Relaxed surfaces of Co10Al12SrLi7 (Amm2)

Miller indices refer to the conventional cell with roughly a = 4.0 Å, b = 4.0 Å, c = 54.8 Å. A slab's termination, or an adsorbate's site, needn't be the most stable one. Unless it was free, the lattice is the bulk crystal's, which may come from another functional.

A (001) slab (12 Al, 10 Co, 7 Li and 1 Sr atoms, net moment 2.5 μB), relaxed in r2SCAN with the first 23 atoms held:
30
Lattice="4.035 0 0 0 4.0342 0 0 0 40.8389" pbc="T T F"
Li 0 0 12.16
Li 2.018 2.017 12.228
Li 2.018 0 14.451
Li 0 2.017 14.452
Al 0 0 16.358
Al 2.018 2.017 16.356
Co 2.018 0 17.724
Co 0 2.017 17.724
Al 0 0 19.138
Al 2.018 2.017 19.138
Co 2.018 0 20.551
Co 0 2.017 20.552
Al 0 0 21.952
Al 2.018 2.017 21.952
Co 2.018 0 23.351
Co 0 2.017 23.352
Al 0 0 24.751
Al 2.018 2.017 24.751
Co 2.018 0 26.151
Co 0 2.017 26.157
Al 0 0 27.57
Al 2.018 2.017 27.57
Co 2.018 0 28.979
Li 0 0 7.528
Li 2.018 0 9.833
Li 0 2.017 9.832
Co 0 2.017 29.019
Al 0 0 30.346
Al 2.018 2.017 30.346
Sr 0 2.017 33.039

A (011) slab (36 Al, 30 Co, 21 Li and 3 Sr atoms, net moment 6.9 μB), relaxed in r2SCAN with the first 30 atoms held:
90
Lattice="4.0342 0 0 0 27.7652 0 0 0 27.1069" pbc="T T F"
Li 0 16.232 11.724
Li 2.017 14.081 11.881
Li 0 11.784 12.048
Li 2.017 9.498 12.215
Al 0 7.597 12.353
Co 2.017 6.235 12.453
Al 0 4.824 12.555
Co 2.017 3.414 12.658
Al 0 2.017 12.76
Co 2.017 0.621 12.862
Al 0 26.992 12.963
Co 2.017 25.589 13.065
Al 0 24.179 13.168
Co 2.017 22.735 13.273
Al 0 21.405 13.37
Sr 2.017 18.626 13.573
Li 0 14.228 13.893
Li 2.017 11.862 14.066
Li 0 9.645 14.227
Al 2.017 7.746 14.365
Co 0 6.382 14.465
Al 2.017 4.971 14.568
Co 0 3.562 14.67
Al 2.017 2.164 14.772
Co 0 0.769 14.874
Al 2.017 27.138 14.975
Co 0 25.742 15.077
Al 2.017 24.326 15.18
Co 0 22.922 15.283
Al 2.017 21.552 15.383
Li 0 11.064 7.533
Li 2.017 13.556 7.559
Li 2.017 8.751 7.668
Al 0 7.135 8.26
Al 0 4.453 8.527
Co 2.017 5.847 8.467
Li 0 15.738 8.628
Al 0 1.703 8.718
Co 2.017 3.096 8.671
Co 2.017 0.324 8.86
Al 0 26.703 8.923
Sr 2.017 18.653 9.135
Al 0 23.948 9.123
Co 2.017 25.314 9.076
Al 0 21.233 9.31
Co 2.017 22.547 9.292
Li 2.017 11.187 9.725
Li 0 13.332 9.801
Li 0 9.257 10.052
Al 2.017 7.429 10.284
Co 0 6.073 10.483
Al 2.017 4.65 10.55
Al 2.017 1.859 10.741
Co 0 3.26 10.699
Co 0 0.478 10.894
Al 2.017 26.85 10.943
Co 0 25.463 11.105
Al 2.017 24.066 11.166
Al 2.017 21.291 11.328
Co 0 22.667 11.291
Li 0 16.544 15.814
Li 2.017 14.297 16.154
Co 2.017 6.511 16.435
Al 0 7.877 16.424
Li 2.017 9.797 16.411
Li 0 12.023 16.358
Co 2.017 3.695 16.632
Al 0 5.092 16.577
Co 2.017 0.911 16.842
Al 0 2.302 16.794
Co 2.017 25.885 17.038
Al 0 27.29 16.996
Al 0 24.495 17.187
Co 2.017 23.07 17.258
Al 0 21.725 17.429
Sr 2.017 19.008 17.8
Li 0 14.829 18.335
Co 0 6.593 18.457
Al 2.017 7.896 18.477
Al 2.017 5.199 18.608
Li 2.017 12.139 18.579
Co 0 3.833 18.661
Al 2.017 2.447 18.818
Li 0 9.65 18.763
Co 0 1.06 18.878
Al 2.017 27.446 19.012
Co 0 26.047 19.076
Al 2.017 24.69 19.221
Co 0 23.284 19.275
Al 2.017 22.006 19.439

A (102) slab (36 Al, 30 Co, 21 Li and 3 Sr atoms, net moment 6.5 μB), relaxed in r2SCAN with the first 36 atoms held:
90
Lattice="4.035 0 0 2.0175 27.9841 0 0 0 28.3346" pbc="T T F"
Al 2.018 27.589 11.843
Co 2.018 0.99 12.045
Li 4.035 14.907 12.034
Al 4.035 2.395 12.25
Li 2.018 17.107 12.355
Co 2.018 3.788 12.453
Al 4.035 18.991 12.629
Al 4.035 5.147 12.651
Co 2.018 20.345 12.826
Al 4.035 21.744 13.03
Co 2.018 23.143 13.234
Li 2.018 10.135 13.377
Al 4.035 24.529 13.436
Co 2.018 25.914 13.638
Li 4.035 12.268 13.688
Al 4.035 27.298 13.839
Co 4.035 0.705 14.042
Li 2.018 14.548 14.02
Al 2.018 2.104 14.246
Li 4.035 16.816 14.35
Co 4.035 3.537 14.454
Al 2.018 4.857 14.647
Al 2.018 18.702 14.625
Co 4.035 20.054 14.822
Sr 4.035 7.615 15.048
Al 2.018 21.453 15.026
Co 4.035 22.851 15.23
Al 2.018 24.238 15.432
Co 4.035 25.622 15.633
Li 2.018 11.978 15.684
Al 2.018 27.007 15.835
Co 2.018 0.408 16.037
Li 4.035 14.325 16.026
Al 4.035 1.813 16.242
Li 2.018 16.526 16.347
Co 2.018 3.207 16.445
Li 2.018 13.602 7.168
Li 4.035 15.999 7.58
Li 2.018 18.178 7.908
Al 4.035 19.746 8.584
Li 2.018 10.901 8.891
Co 2.018 21.017 8.883
Al 4.035 22.406 9.039
Co 2.018 23.751 9.28
Li 4.035 13.22 9.354
Al 4.035 25.139 9.427
Li 2.018 15.405 9.735
Co 2.018 26.509 9.666
Al 4.035 27.892 9.819
Co 4.035 1.291 10.075
Al 2.018 2.676 10.213
Li 4.035 17.475 10.217
Co 4.035 4.072 10.503
Al 2.018 5.421 10.639
Al 2.018 19.313 10.584
Sr 4.035 8.106 10.758
Co 4.035 20.652 10.877
Al 2.018 22.067 11.043
Co 4.035 23.442 11.29
Al 2.018 24.837 11.432
Li 2.018 12.488 11.459
Co 4.035 26.205 11.683
Al 4.035 4.557 16.659
Al 4.035 18.412 16.652
Co 2.018 19.783 16.769
Al 4.035 21.181 17.02
Co 2.018 22.57 17.176
Li 2.018 9.504 17.434
Al 4.035 23.948 17.439
Co 2.018 25.333 17.586
Al 4.035 26.703 17.839
Co 4.035 0.117 17.983
Li 4.035 11.697 17.967
Al 2.018 1.49 18.231
Li 2.018 14.104 18.226
Co 4.035 2.9 18.412
Al 2.018 4.222 18.683
Al 2.018 18.21 18.66
Li 4.035 16.437 18.765
Co 4.035 19.53 18.771
Al 2.018 20.909 19.034
Sr 4.035 6.87 19.194
Co 4.035 22.278 19.192
Al 2.018 23.652 19.445
Co 4.035 25.033 19.605
Al 2.018 26.397 19.838
Co 4.035 27.787 20.004
Al 4.035 1.14 20.25
Co 2.018 2.536 20.408
Al 4.035 3.796 20.668

A (115) slab (48 Al, 40 Co, 28 Li and 4 Sr atoms, net moment 11.3 μB), relaxed in r2SCAN with the first 44 atoms held:
120
Lattice="5.7058 0 0 -1.428 28.5955 0 0 0 26.4171" pbc="T T F"
Al 0.002 3.898 11.156
Al 2.855 3.899 11.156
Li 0.002 16.03 11.335
Li 2.855 16.029 11.335
Co 0.001 28.07 11.49
Co 2.854 28.076 11.492
Al 1.428 23.648 11.824
Al 4.281 23.648 11.824
Li 4.281 13.454 12.145
Co 1.429 2.213 12.195
Co 4.282 2.251 12.205
Li 1.429 13.52 12.162
Co 0.002 19.198 12.151
Co 2.855 19.197 12.151
Al 1.428 26.358 12.522
Al 4.281 26.358 12.522
Co 0.002 21.936 12.856
Co 2.855 21.936 12.856
Li 0.002 10.867 12.951
Li 2.855 10.868 12.951
Al 0.003 0.493 13.225
Al 2.856 0.493 13.225
Sr 4.282 6.242 13.233
Al 1.429 17.517 13.191
Al 4.281 17.519 13.192
Co 0.002 24.648 13.555
Co 2.855 24.647 13.554
Li 1.429 8.423 13.795
Al 0.003 3.187 13.919
Al 2.856 3.187 13.919
Al 1.429 20.211 13.885
Al 4.281 20.212 13.885
Li 0.002 15.317 14.097
Li 2.855 15.318 14.098
Co 0.002 27.364 14.254
Co 2.855 27.358 14.253
Al 1.429 22.937 14.587
Al 4.281 22.937 14.587
Li 1.429 12.742 14.907
Li 4.282 12.809 14.924
Co 0.002 18.486 14.914
Co 2.855 18.486 14.914
Co 1.43 1.54 14.968
Co 4.283 1.501 14.958
Li 1.435 18.995 7.514
Li 4.281 19.013 7.516
Al 0.007 1.788 7.806
Al 2.851 1.789 7.806
Sr 4.264 7.696 7.764
Co 0.005 26.33 7.988
Co 2.852 26.3 7.987
Al -0.027 4.686 8.48
Al 2.882 4.691 8.489
Al 1.426 21.612 8.505
Al 4.284 21.613 8.507
Li 0.009 16.691 8.612
Co 1.43 0.133 8.716
Co 4.281 0.073 8.721
Li 2.873 16.498 8.668
Al 1.425 24.449 8.983
Al 4.284 24.45 8.983
Co 4.282 2.928 9.378
Co 1.428 2.975 9.39
Li 1.1 13.873 9.358
Co 0.005 19.922 9.38
Co 2.855 19.933 9.367
Li 4.036 11.897 9.752
Al 1.419 27.064 9.826
Al 4.29 27.064 9.824
Co 0.003 22.723 10.054
Co 2.854 22.714 10.058
Li 1.246 10.596 10.206
Sr 1.41 6.942 10.442
Al 1.431 18.232 10.393
Al 4.281 18.236 10.392
Al 0.005 1.191 10.456
Al 2.853 1.191 10.456
Co 0.001 25.354 10.81
Co 2.855 25.35 10.801
Li 4.198 9.179 11.038
Al 1.43 20.938 11.133
Al 4.28 20.937 11.133
Al 1.428 25.645 15.293
Al 4.281 25.645 15.293
Co -0.001 21.252 15.599
Co 2.858 21.252 15.595
Li 0.126 10.177 15.715
Li 2.938 10.151 15.677
Al 1.427 28.342 15.928
Al 4.283 28.343 15.925
Al 1.429 16.84 16.036
Al 4.284 16.854 16.064
Sr 1.463 5.332 16.231
Co 0.001 23.901 16.372
Co 2.856 23.897 16.369
Al 4.277 19.538 16.593
Al 1.432 19.556 16.574
Al -0.007 2.248 16.819
Al 2.867 2.241 16.824
Li 4.359 7.891 16.779
Li -0.008 14.613 16.974
Co 0.001 26.689 17.024
Co 2.856 26.684 17.008
Li 2.91 14.641 17.131
Al 1.43 22.173 17.429
Al 4.279 22.166 17.435
Co 0.042 17.942 17.722
Co 2.808 17.906 17.73
Co 1.424 0.493 17.792
Co 4.289 0.491 17.789
Li 1.562 12.188 17.791
Li 4.421 11.381 17.896
Al 1.432 25.041 17.927
Al 4.278 25.04 17.928
Li 1.529 9.053 18.026
Co 2.845 20.34 18.405
Co 0.01 20.353 18.405
Al 1.404 16.277 18.775
Al 4.286 16.43 18.82
Li -0.201 14.092 19.744

A (117) slab (48 Al, 40 Co, 28 Li and 4 Sr atoms, net moment 8.8 μB), relaxed in r2SCAN with the first 44 atoms held:
120
Lattice="5.7058 0 0 1.4243 29.437 0 0 0 26.1353" pbc="T T F"
Sr 4.281 6.754 11.355
Li 2.854 11.386 11.509
Li 5.707 11.386 11.509
Co 2.853 19.755 11.494
Co 5.706 19.755 11.494
Al 1.427 24.217 11.586
Al 4.28 24.217 11.586
Co 5.706 28.65 11.668
Co 2.853 28.656 11.67
Al 2.855 3.649 11.752
Al 5.708 3.649 11.752
Li 1.428 8.874 12.119
Al 1.427 17.984 12.372
Al 4.28 17.986 12.372
Co 2.853 22.414 12.453
Co 5.706 22.415 12.453
Al 1.427 26.849 12.535
Al 4.28 26.849 12.535
Co 1.429 1.91 12.641
Co 4.281 1.873 12.628
Li 2.854 15.71 13.068
Li 5.707 15.709 13.067
Al 1.427 20.601 13.315
Al 4.28 20.602 13.315
Co 2.853 25.048 13.402
Co 5.706 25.05 13.403
Al 2.855 0.064 13.492
Al 5.708 0.065 13.492
Li 1.428 13.069 13.632
Li 4.281 13.134 13.655
Sr 1.429 5.787 14.039
Li 2.855 10.418 14.192
Li 5.708 10.419 14.193
Co 2.854 18.787 14.177
Co 5.707 18.787 14.177
Al 1.427 23.249 14.27
Al 4.28 23.249 14.27
Al 2.855 2.681 14.435
Al 5.708 2.681 14.435
Co 2.853 27.682 14.352
Co 5.706 27.688 14.354
Li 4.281 7.906 14.803
Al 1.428 17.018 15.056
Al 4.281 17.016 15.055
Li 1.429 19.968 6.871
Li 4.277 19.968 6.869
Li 5.705 17.473 7.748
Li 2.853 17.432 7.773
Co 2.852 27.215 8.015
Co 5.707 27.247 8.017
Al 1.422 22.506 8.081
Al 4.285 22.506 8.081
Al 2.862 1.853 8.218
Al 5.701 1.854 8.218
Sr 1.426 7.697 8.555
Co 5.706 20.748 8.802
Co 2.854 20.757 8.8
Al 1.424 25.28 8.829
Al 4.282 25.281 8.829
Li 1.426 11.778 8.928
Co 1.428 0.062 8.965
Co 4.282 0.121 8.969
Al 2.825 4.669 9.173
Al 5.739 4.668 9.176
Li 4.287 10.149 9.287
Al 1.426 18.957 9.631
Al 4.282 18.955 9.629
Co 2.854 23.454 9.737
Co 5.706 23.466 9.733
Co 1.429 2.831 9.891
Co 4.281 2.881 9.909
Al 1.418 27.801 9.918
Al 4.288 27.802 9.917
Li 4.284 13.749 10.174
Li 2.865 16.691 10.385
Li 5.698 16.687 10.369
Al 1.427 21.59 10.639
Al 4.28 21.59 10.639
Co 2.853 26.006 10.727
Co 5.706 26.008 10.737
Al 2.858 1.013 10.801
Al 5.705 1.013 10.802
Li 1.433 14.147 10.953
Co 2.854 21.478 15.113
Co 5.707 21.473 15.13
Al 1.427 25.878 15.228
Al 4.28 25.878 15.228
Co 1.429 0.921 15.32
Co 4.282 0.937 15.322
Li 2.844 14.735 15.849
Al 1.443 19.687 15.914
Al 4.267 19.686 15.915
Li 1.4 8.755 15.966
Li 5.711 14.655 16.015
Co 2.854 24.03 16.142
Co 5.707 24.035 16.141
Al 1.427 28.509 16.111
Al 4.279 28.509 16.112
Li 4.166 11.958 16.328
Li 1.338 11.792 16.626
Sr 4.273 4.628 16.873
Co 2.855 17.928 16.865
Co 5.71 17.99 16.887
Al 1.43 22.213 17.028
Al 4.278 22.212 17.027
Co 2.853 26.753 17.032
Co 5.707 26.757 17.048
Al 2.851 1.476 17.242
Al 5.713 1.479 17.24
Li 4.239 9.042 17.39
Al 1.437 16.283 17.821
Al 4.282 16.287 17.816
Co 5.709 20.248 17.822
Co 2.851 20.252 17.828
Al 1.429 25.031 17.794
Al 4.278 25.031 17.794
Co 2.851 29.076 18.035
Co 5.709 29.073 18.038
Li 1.4 6.95 18.052
Li 2.912 13.935 18.555

A (119) slab (48 Al, 40 Co, 28 Li and 4 Sr atoms, net moment 7.1 μB), relaxed in r2SCAN with the first 47 atoms held:
120
Lattice="5.7058 0 0 -1.4292 30.5229 0 0 0 25.5226" pbc="T T F"
Al 1.429 20.961 10.76
Al 4.282 20.961 10.76
Li 0.004 4.448 10.967
Li 2.857 4.448 10.966
Al 1.43 14.669 10.988
Al 4.283 14.669 10.988
Co 0.002 25.396 11.245
Co 2.855 25.432 11.261
Li 4.284 1.892 11.354
Co 0.003 19.092 11.466
Co 2.856 19.091 11.466
Co 0.004 12.786 11.687
Co 2.857 12.786 11.687
Al 1.429 23.519 11.947
Al 4.282 23.519 11.947
Al 1.43 17.222 12.172
Al 4.283 17.222 12.172
Al 1.43 10.947 12.407
Al 4.283 10.945 12.406
Co 0.003 21.636 12.646
Co 2.856 21.631 12.643
Li 0.004 8.618 12.9
Li 2.857 8.617 12.899
Co 0.004 15.351 12.877
Co 2.857 15.351 12.877
Sr 2.855 29.171 12.995
Al 1.429 26.042 13.116
Al 4.282 26.042 13.116
Li 4.284 5.938 13.23
Li 1.431 6 13.258
Al 1.43 19.761 13.349
Al 4.283 19.761 13.349
Li 0.005 3.248 13.555
Li 2.858 3.248 13.555
Al 1.43 13.469 13.576
Al 4.283 13.469 13.576
Co 0.003 24.232 13.85
Co 2.856 24.196 13.833
Li 1.432 0.692 13.942
Co 0.004 17.891 14.054
Co 2.857 17.892 14.055
Co 0.004 11.586 14.276
Co 2.857 11.586 14.276
Al 1.43 22.319 14.535
Al 4.283 22.319 14.535
Al 1.43 16.022 14.76
Al 4.283 16.022 14.76
Li 1.426 13.558 7.064
Li 4.291 13.558 7.075
Sr 4.265 1.048 7.557
Li 2.863 10.854 7.733
Li 0.018 11.025 7.726
Co 2.857 17.931 7.724
Co 0.002 17.958 7.711
Li 1.066 7.975 8.016
Al 1.448 28.41 7.98
Al 4.26 28.392 7.971
Al 1.429 22.026 8.279
Al 4.282 22.026 8.279
Li 4.21 5.259 8.391
Al 1.415 15.958 8.381
Al 4.298 15.958 8.382
Li 1.376 3.621 8.487
Co 0.007 26.718 8.804
Co 2.849 26.663 8.794
Co 0.003 20.237 8.867
Co 2.856 20.233 8.857
Co 0.006 14.063 9.103
Co 2.856 14.085 9.08
Al 1.423 24.768 9.319
Al 4.287 24.772 9.317
Al 1.43 18.404 9.633
Al 4.282 18.404 9.634
Al 4.279 12.215 9.749
Al 1.437 12.222 9.752
Co 0.002 22.869 10.014
Co 2.856 22.88 10.016
Li 2.833 9.848 10.247
Li 0.021 9.884 10.243
Sr 1.425 0.006 10.276
Co 2.856 16.55 10.328
Co 0.004 16.551 10.334
Li 4.344 7.327 10.512
Li 1.493 7.019 10.624
Al 1.416 27.273 10.602
Al 4.294 27.27 10.597
Al 1.43 9.714 14.963
Al 4.284 9.715 14.963
Li 4.282 1.507 15.211
Co 0.003 20.432 15.193
Co 2.856 20.434 15.192
Co 0.004 14.123 15.505
Co 2.856 14.123 15.502
Li 0.004 7.364 15.555
Li 2.857 7.367 15.557
Sr 0.003 27.841 15.717
Al 1.442 24.734 15.784
Al 4.271 24.734 15.784
Li 1.43 4.572 15.85
Al 1.43 18.583 15.882
Al 4.283 18.583 15.883
Li 4.284 4.592 16.121
Al 1.432 12.248 16.21
Al 4.282 12.249 16.21
Co 0.003 22.897 16.429
Co 2.856 22.889 16.422
Li 1.432 1.464 16.605
Co 0.004 16.762 16.661
Co 2.856 16.762 16.664
Co 0.003 10.373 16.76
Co 2.859 10.366 16.763
Li 2.858 29.964 17.03
Al 1.43 14.973 17.246
Al 4.283 14.974 17.245
Al 1.43 21.025 17.153
Al 4.283 21.024 17.153
Al 1.427 8.706 17.607
Al 4.287 8.695 17.599
Co 0.004 19.056 17.794
Co 2.856 19.052 17.797

A (013) slab (36 Al, 30 Co, 21 Li and 3 Sr atoms, net moment 6.9 μB), relaxed in r2SCAN with the first 41 atoms held:
90
Lattice="4.0342 0 0 0 28.3455 0 0 0 29.1394" pbc="T T F"
Co 0 3.051 12.061
Li 2.017 12.175 12.131
Sr 2.017 21.403 12.18
Al 2.017 1.684 12.359
Al 0 10.313 12.538
Co 0 0.316 12.658
Co 2.017 8.979 12.83
Al 2.017 27.274 12.961
Al 0 7.597 13.132
Li 0 17.096 13.121
Co 0 25.899 13.262
Co 2.017 6.216 13.434
Li 2.017 14.778 13.628
Al 2.017 24.557 13.555
Al 0 4.848 13.733
Co 2.017 3.48 14.032
Li 0 12.607 14.102
Al 0 2.114 14.33
Al 2.017 10.746 14.509
Co 2.017 0.74 14.631
Li 0 19.633 14.632
Co 0 9.41 14.801
Al 0 27.705 14.932
Al 2.017 8.028 15.103
Li 2.017 17.526 15.092
Co 2.017 26.291 15.242
Co 0 6.648 15.405
Al 0 24.988 15.526
Li 0 15.276 15.584
Al 2.017 5.279 15.704
Co 0 3.912 16.003
Li 2.017 13.037 16.073
Sr 2.017 22.265 16.122
Al 2.017 2.545 16.301
Al 0 11.175 16.48
Co 0 1.177 16.6
Co 2.017 9.841 16.772
Al 2.017 28.136 16.903
Al 0 8.459 17.074
Li 0 17.958 17.063
Co 0 26.76 17.204
Li 0 12.972 7.239
Li 2.017 10.752 7.743
Al 0 9.248 8.545
Li 0 15.859 8.7
Co 2.017 8.014 8.936
Al 0 6.646 9.194
Li 2.017 13.56 9.388
Co 2.017 5.326 9.525
Al 0 3.951 9.759
Li 0 11.615 9.982
Co 2.017 2.601 10.103
Al 0 1.228 10.353
Li 0 18.6 10.444
Al 2.017 9.841 10.514
Co 2.017 28.215 10.714
Co 0 8.528 10.899
Li 2.017 16.401 10.969
Al 0 26.838 10.952
Al 2.017 7.134 11.171
Co 2.017 25.465 11.339
Co 0 5.777 11.512
Li 0 14.296 11.507
Al 0 24.115 11.587
Al 2.017 4.398 11.75
Co 2.017 7.074 17.329
Al 2.017 25.428 17.513
Al 0 5.716 17.685
Li 2.017 15.609 17.812
Co 2.017 4.341 17.93
Al 0 2.992 18.279
Co 2.017 1.606 18.521
Al 2.017 11.535 18.518
Li 0 13.317 18.501
Li 0 20.522 18.636
Co 0 10.229 18.712
Al 0 0.253 18.866
Al 2.017 8.863 19.077
Co 2.017 27.204 19.145
Co 0 7.505 19.316
Li 2.017 18.339 19.426
Al 0 25.904 19.506
Al 2.017 6.152 19.664
Co 0 4.784 19.922
Sr 2.017 23.295 20.21
Al 2.017 3.437 20.25
Co 0 2.062 20.515
Al 2.017 0.743 20.854
Co 0 27.707 21.109
Al 2.017 26.467 21.457

A (104) slab (36 Al, 30 Co, 21 Li and 3 Sr atoms, net moment 7.4 μB), relaxed in r2SCAN with the first 54 atoms held:
90
Lattice="4.035 0 0 2.0175 28.8433 0 0 0 30.8159" pbc="T T F"
Li 4.035 11.923 12.237
Al 2.018 19.122 12.233
Co 2.018 26.424 12.26
Co 4.035 20.478 12.628
Al 4.035 27.781 12.655
Li 2.018 7.012 12.906
Li 2.018 14.059 12.859
Al 2.018 21.824 13.02
Co 4.035 0.328 13.06
Al 2.018 1.609 13.433
Al 4.035 15.886 13.391
Co 4.035 23.166 13.411
Li 4.035 9.081 13.509
Co 2.018 17.2 13.774
Al 2.018 24.51 13.803
Sr 4.035 4.284 14.213
Li 2.018 11.294 14.154
Al 4.035 18.557 14.169
Co 4.035 25.854 14.194
Co 2.018 19.914 14.565
Al 2.018 27.217 14.592
Li 4.035 13.494 14.795
Al 4.035 21.259 14.957
Co 4.035 28.569 14.985
Al 2.018 15.324 15.328
Co 2.018 22.603 15.348
Al 4.035 1.044 15.37
Li 2.018 8.518 15.446
Co 4.035 16.635 15.71
Al 4.035 23.946 15.739
Li 4.035 10.795 16.11
Al 2.018 17.993 16.106
Co 2.018 25.296 16.133
Co 4.035 19.35 16.501
Al 4.035 26.653 16.528
Li 2.018 12.93 16.732
Li 2.018 5.883 16.779
Al 2.018 20.695 16.893
Co 2.018 28.043 16.933
Al 2.018 0.48 17.306
Al 4.035 14.758 17.264
Co 4.035 22.038 17.284
Li 4.035 7.953 17.383
Co 2.018 16.071 17.647
Al 2.018 23.381 17.676
Li 2.018 10.165 18.027
Al 4.035 17.429 18.042
Sr 4.035 3.156 18.086
Co 4.035 24.726 18.068
Co 2.018 18.786 18.438
Al 2.018 26.089 18.465
Li 4.035 12.365 18.668
Al 4.035 20.131 18.83
Co 4.035 27.441 18.859
Li 2.018 10.674 7.615
Li 4.035 13.243 7.988
Li 2.018 15.619 8.616
Al 4.035 17.167 9.482
Li 2.018 7.842 9.605
Li 4.035 10.313 9.674
Co 2.018 18.385 9.945
Li 2.018 12.62 10.076
Al 4.035 19.746 10.278
Co 2.018 21.047 10.72
Li 4.035 14.684 10.771
Al 4.035 22.412 11.046
Al 2.018 16.471 11.411
Co 2.018 23.733 11.489
Li 2.018 9.83 11.621
Al 4.035 25.09 11.83
Co 4.035 17.763 11.871
Al 2.018 14.215 19.238
Co 2.018 21.475 19.181
Al 2.018 28.747 19.269
Co 4.035 15.528 19.546
Al 4.035 22.797 19.617
Al 2.018 16.86 20.02
Co 2.018 24.162 19.955
Co 4.035 18.217 20.349
Al 4.035 25.485 20.387
Al 2.018 19.547 20.798
Co 2.018 26.852 20.771
Co 4.035 20.896 21.133
Al 4.035 28.108 21.218
Al 2.018 22.213 21.556
Co 4.035 23.565 21.909
Sr 4.035 1.708 22.177
Al 2.018 24.855 22.343
Co 4.035 26.203 22.687
Al 2.018 27.415 23.154

A (100) slab (36 Al, 30 Co, 21 Li and 3 Sr atoms, net moment 6.5 μB), relaxed in r2SCAN with the first 30 atoms held:
90
Lattice="4.035 0 0 2.0175 27.6918 0 0 0 25.4854" pbc="T T F"
Al 2.018 1.363 11.734
Co 4.035 2.77 11.734
Al 2.018 4.183 11.734
Co 4.035 5.631 11.734
Al 2.018 6.965 11.734
Sr 4.035 9.752 11.734
Li 2.018 14.161 11.734
Li 4.035 16.533 11.734
Li 2.018 18.757 11.734
Al 4.035 20.661 11.734
Co 2.018 22.029 11.734
Al 4.035 23.443 11.734
Co 2.018 24.856 11.734
Al 4.035 26.257 11.734
Co 2.018 27.657 11.734
Al 4.035 1.363 13.751
Co 2.018 2.764 13.751
Al 4.035 4.183 13.751
Co 2.018 5.591 13.751
Al 4.035 6.965 13.751
Li 2.018 12.005 13.751
Li 4.035 14.161 13.751
Li 2.018 16.465 13.751
Li 4.035 18.756 13.751
Al 2.018 20.663 13.751
Co 4.035 22.028 13.751
Al 2.018 23.443 13.751
Co 4.035 24.856 13.751
Al 2.018 26.257 13.751
Co 4.035 27.656 13.751
Li 4.035 16.585 7.213
Li 2.018 19.08 7.205
Li 2.018 13.886 7.252
Sr 4.035 9.566 7.455
Al 4.035 20.812 7.622
Al 2.018 1.371 7.685
Co 4.035 2.772 7.73
Al 2.018 4.153 7.686
Al 2.018 6.918 7.685
Co 2.018 22.111 7.735
Al 4.035 23.513 7.689
Co 2.018 24.881 7.733
Al 4.035 26.278 7.681
Co 2.018 27.669 7.717
Co 4.035 5.566 7.751
Li 2.018 16.534 9.424
Li 4.035 14.248 9.488
Li 4.035 18.76 9.543
Li 2.018 11.959 9.586
Al 4.035 1.366 9.706
Al 4.035 4.165 9.725
Al 4.035 6.95 9.697
Al 2.018 20.68 9.669
Al 2.018 23.472 9.719
Al 2.018 26.27 9.706
Co 2.018 2.763 9.768
Co 2.018 5.573 9.752
Co 4.035 22.045 9.76
Co 4.035 24.868 9.768
Co 4.035 27.661 9.761
Co 4.035 2.769 15.719
Co 4.035 5.598 15.733
Co 2.018 22.046 15.725
Co 2.018 24.867 15.718
Co 2.018 27.661 15.726
Al 2.018 1.362 15.778
Al 2.018 4.168 15.764
Al 2.018 6.955 15.794
Al 4.035 20.684 15.817
Al 4.035 23.469 15.765
Al 4.035 26.268 15.779
Li 2.018 18.752 15.936
Sr 4.035 9.771 15.959
Li 4.035 16.417 16.041
Li 2.018 13.754 16.158
Co 4.035 22.106 17.748
Al 4.035 1.357 17.799
Co 2.018 2.76 17.761
Al 4.035 4.127 17.805
Co 2.018 5.54 17.753
Al 4.035 6.832 17.824
Al 2.018 23.505 17.797
Co 4.035 24.876 17.754
Al 2.018 26.273 17.806
Co 4.035 27.662 17.767
Al 2.018 20.797 17.858
Li 2.018 16.565 18.235
Li 4.035 14.057 18.3
Li 4.035 19.056 18.266
Li 2.018 11.613 18.65

A (015) slab (36 Al, 30 Co, 21 Li and 3 Sr atoms, net moment 7.7 μB), relaxed in r2SCAN with the first 53 atoms held:
90
Lattice="4.0342 0 0 0 29.4719 0 0 0 30.3203" pbc="T T F"
Al 0 14.891 12.144
Al 0 2.975 12.19
Al 2.017 8.944 12.163
Co 0 7.63 12.641
Co 2.017 13.608 12.611
Li 2.017 19.462 12.626
Co 2.017 1.614 12.686
Li 0 24.407 12.971
Al 0 0.361 13.142
Al 2.017 6.315 13.12
Al 0 12.279 13.095
Li 0 17.373 13.387
Co 0 4.999 13.6
Co 2.017 10.951 13.579
Li 2.017 22.381 13.71
Al 2.017 15.584 14.038
Al 2.017 3.665 14.086
Al 0 9.635 14.058
Sr 2.017 27.215 14.096
Co 2.017 8.319 14.538
Co 0 14.299 14.507
Li 0 20.217 14.498
Co 0 2.342 14.568
Al 2.017 1.052 15.038
Al 0 7.005 15.016
Al 2.017 12.97 14.991
Li 2.017 18.063 15.283
Co 2.017 5.684 15.497
Co 0 11.642 15.474
Li 0 23.072 15.605
Al 0 16.272 15.935
Al 0 4.356 15.981
Al 2.017 10.325 15.954
Co 0 9.011 16.433
Co 2.017 14.989 16.402
Li 2.017 20.843 16.417
Co 2.017 2.996 16.477
Li 0 25.788 16.763
Al 0 1.742 16.933
Al 2.017 7.696 16.912
Al 0 13.66 16.887
Li 0 18.754 17.178
Co 0 6.38 17.391
Co 2.017 12.332 17.37
Li 2.017 23.762 17.501
Al 0 11.016 17.85
Al 2.017 16.965 17.83
Al 2.017 5.046 17.877
Sr 2.017 28.596 17.887
Co 2.017 9.7 18.329
Co 0 15.68 18.298
Li 0 21.598 18.289
Co 0 3.723 18.359
Li 2.017 14.676 7.25
Al 0 13.285 8.318
Li 2.017 17.587 8.436
Co 2.017 12.104 8.864
Al 0 10.796 9.315
Li 0 15.77 9.455
Li 2.017 20.579 9.6
Co 2.017 9.54 9.83
Al 0 8.214 10.246
Al 2.017 14.116 10.184
Li 0 18.575 10.612
Co 0 12.896 10.747
Co 2.017 6.928 10.768
Al 0 5.597 11.194
Al 2.017 11.556 11.212
Li 2.017 16.608 11.421
Co 2.017 4.294 11.73
Co 0 10.262 11.733
Li 0 21.53 11.754
Al 2.017 2.451 18.848
Al 0 8.407 18.817
Al 2.017 14.366 18.82
Co 2.017 7.067 19.242
Co 0 13.033 19.245
Li 0 24.688 19.471
Al 0 5.775 19.759
Al 2.017 11.735 19.779
Co 2.017 4.434 20.229
Co 0 10.407 20.208
Al 2.017 9.119 20.724
Al 0 3.209 20.76
Li 0 27.383 20.837
Co 0 7.789 21.156
Al 2.017 6.537 21.667
Sr 2.017 0.809 21.88
Co 0 5.207 22.105
Al 2.017 4.049 22.635
